Relaxed crystal structures

NaLi2Mg2H7 (I4/mmm), relaxed in r2SCAN:
{"group": "I4/mmm", "cell": {"a": 3.891, "c": 16.179}, "sites": [["Li", "4d", 0, 0.5, 0.25], ["Na", "2a", 0, 0, 0], ["Mg", "4e", 0, 0, 0.3847], ["H", "2b", 0, 0, 0.5], ["H", "4e", 0, 0, 0.265], ["H", "8g", 0, 0.5, 0.1185]]}

NaLi2Mg2F7 (I4/mmm), relaxed in r2SCAN:
{"group": "I4/mmm", "cell": {"a": 3.92, "c": 16.449}, "sites": [["Li", "4d", 0, 0.5, 0.25], ["Na", "2a", 0, 0, 0], ["Mg", "4e", 0, 0, 0.3835], ["F", "2b", 0, 0, 0.5], ["F", "4e", 0, 0, 0.2633], ["F", "8g", 0, 0.5, 0.1191]]}

NaLi2Be2H7 (I4/mmm), relaxed in r2SCAN:
{"group": "I4/mmm", "cell": {"a": 3.542, "c": 13.759}, "sites": [["Li", "4d", 0, 0.5, 0.25], ["Na", "2a", 0, 0, 0], ["Be", "4e", 0, 0, 0.3879], ["H", "2b", 0, 0, 0.5], ["H", "4e", 0, 0, 0.2773], ["H", "8g", 0, 0.5, 0.1126]]}

Li7PH4 (I4/mmm), relaxed in r2SCAN:
{"group": "I4/mmm", "cell": {"a": 4.055, "c": 14.872}, "sites": [["H", "4d", 0, 0.5, 0.25], ["P", "2a", 0, 0, 0], ["H", "4e", 0, 0, 0.378], ["Li", "2b", 0, 0, 0.5], ["Li", "4e", 0, 0, 0.2588], ["Li", "8g", 0, 0.5, 0.104]]}

Li7H3O2 (I4/mmm), relaxed in r2SCAN:
{"group": "I4/mmm", "cell": {"a": 3.774, "c": 16.534}, "sites": [["H", "4d", 0, 0.5, 0.25], ["H", "2a", 0, 0, 0], ["O", "4e", 0, 0, 0.39], ["Li", "2b", 0, 0, 0.5], ["Li", "4e", 0, 0, 0.2766], ["Li", "8g", 0, 0.5, 0.113]]}

Li7NH4 (I4/mmm), relaxed in r2SCAN:
{"group": "I4/mmm", "cell": {"a": 3.666, "c": 15.232}, "sites": [["H", "4d", 0, 0.5, 0.25], ["N", "2a", 0, 0, 0], ["H", "4e", 0, 0, 0.3847], ["Li", "2b", 0, 0, 0.5], ["Li", "4e", 0, 0, 0.2676], ["Li", "8g", 0, 0.5, 0.0869]]}

Li6MgSiH4 (I4/mmm), relaxed in r2SCAN:
{"group": "I4/mmm", "cell": {"a": 4.149, "c": 15.198}, "sites": [["H", "4d", 0, 0.5, 0.25], ["Si", "2a", 0, 0, 0], ["H", "4e", 0, 0, 0.3727], ["Mg", "2b", 0, 0, 0.5], ["Li", "4e", 0, 0, 0.2535], ["Li", "8g", 0, 0.5, 0.1151]]}

Li6BeSiH4 (I4/mmm), relaxed in r2SCAN:
{"group": "I4/mmm", "cell": {"a": 4.14, "c": 13.694}, "sites": [["H", "4d", 0, 0.5, 0.25], ["Si", "2a", 0, 0, 0], ["H", "4e", 0, 0, 0.3903], ["Be", "2b", 0, 0, 0.5], ["Li", "4e", 0, 0, 0.2472], ["Li", "8g", 0, 0.5, 0.1067]]}

Li6BN2H3 (I4/mmm), relaxed in r2SCAN:
{"group": "I4/mmm", "cell": {"a": 4.052, "c": 14.524}, "sites": [["H", "4d", 0, 0.5, 0.25], ["H", "2a", 0, 0, 0], ["N", "4e", 0, 0, 0.4083], ["B", "2b", 0, 0, 0.5], ["Li", "4e", 0, 0, 0.2761], ["Li", "8g", 0, 0.5, 0.1]]}

Li7PH4 (I4/mmm), relaxed in PBEsol:
{"group": "I4/mmm", "cell": {"a": 4.022, "c": 14.704}, "sites": [["H", "4d", 0, 0.5, 0.25], ["P", "2a", 0, 0, 0], ["H", "4e", 0, 0, 0.3771], ["Li", "2b", 0, 0, 0.5], ["Li", "4e", 0, 0, 0.2565], ["Li", "8g", 0, 0.5, 0.1055]]}
